Relaxed surfaces of Ti2AlRe (Pmma)

Miller indices refer to the conventional cell with roughly a = 4.4 Å, b = 3.1 Å, c = 8.9 Å. A slab's termination, or an adsorbate's site, needn't be the most stable one. Unless it was free, the lattice is the bulk crystal's, which may come from another functional.

A (001) slab (4 Al, 4 Re and 8 Ti atoms), relaxed in r2SCAN:
16
Lattice="3.2135 0 0 0 4.3922 0 0 0 30.0012" pbc="T T F"
Ti 1.607 1.098 7.412
Al 0 3.294 7.431
Re 0 1.098 9.427
Ti 1.607 3.294 9.661
Ti 1.607 1.098 11.613
Re 0 3.294 11.818
Al 0 1.098 13.789
Ti 1.607 3.294 13.896
Ti 1.607 1.098 16.105
Al 0 3.294 16.212
Re 0 1.098 18.183
Ti 1.607 3.294 18.388
Ti 1.607 1.098 20.34
Re 0 3.294 20.574
Al 0 1.098 22.57
Ti 1.607 3.294 22.59
